Relaxed surfaces of MgPdTeO6 (P42nm)

Miller indices refer to the conventional cell with roughly a = 4.6 Å, c = 9.2 Å. A slab's termination, or an adsorbate's site, needn't be the most stable one. Unless it was free, the lattice is the bulk crystal's, which may come from another functional.

A (110) slab (8 Mg, 48 O, 8 Pd and 8 Te atoms), relaxed in r2SCAN:
72
Lattice="6.5019 0 0 0 9.191 0 0 0 26.6923" pbc="T T F"
O 0 0.005 7.14
O 0 2.95 7.146
O 0 6.234 7.149
O 1.984 1.524 8.319
O 4.518 1.524 8.319
Te 0 1.555 8.335
Mg 0 4.598 8.295
O 2.033 4.704 8.305
O 4.469 4.704 8.305
O 2.031 7.597 8.325
O 4.471 7.597 8.325
Pd 3.251 3.081 8.428
Pd 0 7.649 8.378
Mg 3.251 0.041 8.531
Te 3.251 6.145 8.626
O 0 0.095 9.617
O 0 3.018 9.679
O 0 6.105 9.745
O 3.251 0.011 10.518
O 3.251 2.996 10.463
O 3.251 6.103 10.48
Mg 0 0.016 11.63
O 1.316 1.519 11.698
Te 3.251 1.537 11.734
O 5.186 1.519 11.698
Pd 0 3.042 11.661
O 1.231 4.622 11.696
O 5.27 4.622 11.696
Te 0 6.124 11.667
O 1.255 7.604 11.701
O 5.247 7.604 11.701
Mg 3.251 4.572 11.806
Pd 3.251 7.652 11.781
O 3.251 0.029 12.977
O 3.251 2.972 12.992
O 3.251 6.122 13.075
O 0 6.122 13.618
O 0 0.029 13.715
O 0 2.972 13.7
Mg 0 4.572 14.886
Pd 0 7.652 14.912
Te 0 1.537 14.958
O 1.935 1.519 14.994
O 4.567 1.519 14.994
Pd 3.251 3.042 15.031
O 2.02 4.622 14.997
O 4.482 4.622 14.997
Te 3.251 6.124 15.025
O 1.996 7.604 14.991
O 4.506 7.604 14.991
Mg 3.251 0.016 15.062
O 0 0.011 16.174
O 0 2.996 16.229
O 0 6.103 16.212
O 3.251 6.105 16.947
O 3.251 3.018 17.013
O 3.251 0.095 17.075
Te 0 6.145 18.066
Mg 0 0.041 18.161
Pd 0 3.081 18.264
Pd 3.251 7.649 18.315
O 1.267 1.524 18.373
O 5.234 1.524 18.373
Te 3.251 1.555 18.357
Mg 3.251 4.598 18.397
O 1.218 4.704 18.388
O 5.284 4.704 18.388
O 1.22 7.597 18.367
O 5.282 7.597 18.367
O 3.251 2.95 19.547
O 3.251 6.234 19.543
O 3.251 0.005 19.553

A (100) slab (6 Mg, 36 O, 6 Pd and 6 Te atoms), relaxed in r2SCAN:
54
Lattice="4.5975 0 0 0 9.191 0 0 0 27.6661" pbc="T T F"
O 0.637 7.449 7.017
O 0.694 1.647 7.051
O 0.867 4.636 7.178
Mg 0.056 9.189 7.975
Pd 0.027 3.052 8.073
Te 0.125 6.113 8.162
O 3.562 1.493 8.869
O 3.648 4.72 8.868
O 3.614 7.598 8.868
O 1.402 0.017 9.504
O 1.343 3.03 9.55
O 1.382 6.13 9.549
Te 2.319 1.529 10.333
Mg 2.364 4.615 10.414
Pd 2.342 7.661 10.384
O 3.221 0.045 11.201
O 3.268 2.99 11.175
O 3.31 6.151 11.29
O 1 1.526 11.767
O 0.931 4.644 11.844
O 0.959 7.609 11.86
Mg 0.032 0.013 12.676
Pd 0.034 3.052 12.661
Te 0.042 6.149 12.702
O 3.737 4.633 13.513
O 3.673 1.529 13.554
O 3.709 7.611 13.565
O 1.41 3.016 14.101
O 1.374 6.125 14.112
O 1.438 0.038 14.153
Te 2.341 1.554 14.964
Mg 2.331 4.608 14.99
Pd 2.333 7.648 15.006
O 3.229 0.049 15.822
O 3.258 3.014 15.806
O 3.299 6.121 15.899
O 1.011 1.555 16.377
O 0.922 4.641 16.465
O 0.969 7.586 16.491
Mg 0.065 0.019 17.252
Pd 0.043 3.066 17.282
Te 0.02 6.124 17.333
O 3.681 1.534 18.117
O 3.642 7.626 18.117
O 3.701 4.612 18.162
O 1.349 0.124 18.798
O 1.315 3.003 18.798
O 1.263 6.088 18.797
Te 2.423 1.518 19.504
Pd 2.326 7.648 19.593
Mg 2.354 4.593 19.691
O 3.166 0.041 20.488
O 2.936 2.853 20.65
O 2.992 6.243 20.615

A (210) slab (10 Mg, 60 O, 10 Pd and 10 Te atoms), relaxed in r2SCAN with the first 36 atoms held:
90
Lattice="9.191 0 0 0 10.2804 0 0 0 25.2291" pbc="T T F"
Te 1.544 1.028 10.658
Mg 4.607 1.028 10.658
Pd 7.648 1.028 10.658
O 1.53 2.87 11.272
O 4.635 2.95 11.299
O 7.606 2.921 11.289
O 3.011 7.593 11.523
O 6.126 7.61 11.472
O 0.039 7.584 11.552
Mg 0.012 4.112 11.686
Pd 3.052 4.112 11.686
Te 6.14 4.112 11.686
O 0.039 0.641 11.821
O 3.011 0.631 11.849
O 6.126 0.614 11.901
O 4.635 5.274 12.074
O 7.606 5.303 12.083
O 1.53 5.355 12.101
Te 1.544 7.196 12.714
Mg 4.607 7.196 12.714
Pd 7.648 7.196 12.714
O 1.53 9.038 13.328
O 7.606 9.089 13.345
O 4.635 9.118 13.355
O 6.126 3.498 13.528
O 0.039 3.472 13.608
O 3.011 3.481 13.579
Mg 0.012 0 13.742
Pd 3.052 0 13.742
Te 6.14 0 13.742
O 0.039 6.809 13.877
O 3.011 6.799 13.905
O 6.126 6.782 13.957
O 4.635 1.162 14.13
O 7.606 1.191 14.139
O 1.53 1.243 14.157
O 7.467 1.045 6.873
O 1.664 0.985 6.957
O 4.654 0.911 7.124
O 2.951 5.532 7.348
O 0.021 5.549 7.372
O 6.273 5.558 7.384
Mg 0.009 1.983 7.521
Pd 3.053 2.055 7.587
Te 6.13 2.019 7.663
O 4.723 3.285 7.817
O 1.489 3.291 7.898
O 7.616 3.289 7.889
Te 1.571 5.169 8.502
Mg 4.605 5.171 8.465
Pd 7.67 5.148 8.552
O 4.723 7.142 9.006
O 1.558 7.089 9.073
O 7.627 7.145 9.083
O 0.031 1.399 9.466
O 3.031 1.479 9.459
O 6.127 1.451 9.452
Pd 3.119 8.25 9.538
O 0.091 4.808 9.742
Mg 0.072 8.221 9.657
Te 6.168 8.18 9.713
O 3.017 4.761 9.78
O 6.122 4.765 9.864
O 4.728 9.429 9.876
O 1.557 9.519 9.914
O 7.609 9.451 9.861
Te 1.55 3.088 14.84
Pd 7.649 3.054 14.785
Mg 4.58 3.015 14.875
O 7.622 4.908 15.475
O 1.531 4.953 15.519
O 4.712 4.926 15.623
O 0.151 9.588 15.645
O 3.064 9.683 15.624
O 6.186 9.718 15.568
Te 6.178 6.161 15.725
Mg 0.009 6.184 15.805
Pd 3.121 6.123 15.914
O 6.253 2.644 15.969
O 0.012 2.667 15.967
O 2.917 2.677 16.002
O 4.734 7.259 16.404
O 7.514 7.122 16.546
O 1.533 7.318 16.496
Te 1.65 9.171 16.883
Mg 4.752 9.265 16.906
Pd 7.836 9.704 16.867
O 3.069 9.198 18.043
O 6.466 9.539 18.044
O 0.25 9.501 18.109

A (211) slab (12 Mg, 72 O, 12 Pd and 12 Te atoms), relaxed in r2SCAN with the first 46 atoms held:
108
Lattice="10.2768 0 0 4.1136 9.4215 0 0 0 27.2976" pbc="T T F"
O 3.011 6.304 11.225
O 7.2 0.4 11.337
Mg 5.149 3.361 11.298
Mg 12.344 8.071 11.298
O 10.953 4.891 11.435
O 2.061 0.655 11.794
O 5.814 5.167 11.929
Pd 7.868 2.173 11.962
Pd 4.786 6.884 11.962
O 3.84 8.653 12.034
O 3.324 3.724 12.112
O 8.978 8.871 12.423
Te 10.63 0.968 12.636
O 8.462 3.98 12.568
Te 7.548 5.678 12.636
O 6.589 7.365 12.685
O 6.093 2.497 12.842
O 11.231 2.715 13.232
O 11.728 7.642 13.179
Mg 10.287 4.482 13.304
O 9.256 6.232 13.343
Mg 7.206 9.193 13.304
O 8.896 1.302 13.441
O 4.118 6.488 13.8
O 3.757 1.578 13.936
Pd 2.73 3.295 13.968
O 12.06 5.064 14.04
Pd 9.925 8.006 13.968
O 1.267 0.135 14.118
O 6.921 5.282 14.43
O 6.405 0.391 14.575
Te 5.491 2.089 14.642
Te 12.686 6.8 14.642
O 4.532 3.776 14.692
O 8.15 8.329 14.849
O 9.671 4.053 15.186
O 13.288 8.547 15.238
Mg 8.231 0.893 15.311
O 7.2 2.643 15.35
Mg 5.149 5.604 15.311
O 10.953 7.135 15.448
O 2.061 2.899 15.807
O 5.814 7.411 15.942
O 10.003 1.475 16.047
Pd 7.868 4.417 15.975
Pd 4.786 9.128 15.975
O 13.814 9.115 7.244
O 6.198 7.92 7.741
O 3.962 6.415 7.826
O 5.889 3.039 7.914
Pd 4.961 4.822 8.041
O 8.53 1.962 8.132
Pd 12.102 9.363 8.153
O 6.971 5.258 8.264
O 9.095 6.592 8.472
Te 4.57 8.132 8.55
Te 7.548 3.473 8.7
O 6.162 0.082 8.825
O 11.727 5.394 9.125
O 0.993 0.517 9.191
O 9.322 4.001 9.237
Mg 7.281 7.04 9.198
Mg 10.294 2.231 9.296
O 13.076 8.266 9.432
O 4.074 4.199 9.731
O 1.823 2.821 9.908
Pd 9.928 5.768 9.936
O 7.88 8.765 9.933
Pd 2.751 1.039 10.013
O 5.406 7.268 10.106
O 6.929 3.047 10.413
O 4.579 1.535 10.636
Te 2.386 4.578 10.611
O 10.506 7.528 10.648
Te 9.622 9.243 10.617
O 8.103 6.031 10.809
O 9.662 1.795 11.144
O 3.318 5.961 16.155
O 4.861 1.718 16.434
O 2.48 0.23 16.595
Te 10.651 3.186 16.695
O 8.446 6.196 16.653
Te 7.521 7.933 16.698
O 6.083 4.741 16.848
O 7.629 0.423 17.231
O 11.21 4.982 17.349
Mg 10.323 6.733 17.262
O 9.301 8.411 17.275
Mg 3.029 1.956 17.418
O 8.89 3.598 17.495
O 4.102 8.768 17.778
Pd 5.773 0.712 17.971
Pd 2.742 5.516 18.017
O 1.19 2.442 18.155
O 3.736 3.713 18.187
O 12.023 7.23 18.208
O 6.946 7.679 18.446
Te 5.522 4.266 18.561
O 6.285 2.501 18.659
O 4.109 0.942 18.796
Te 12.679 9.081 18.802
O 4.548 5.912 18.869
Mg 5.136 7.794 19.137
Mg 8.126 3.004 19.215
O 10.815 9.161 19.446
O 8.964 1.339 19.474
O 6.916 4.649 19.69
O 13.693 8.209 20.095
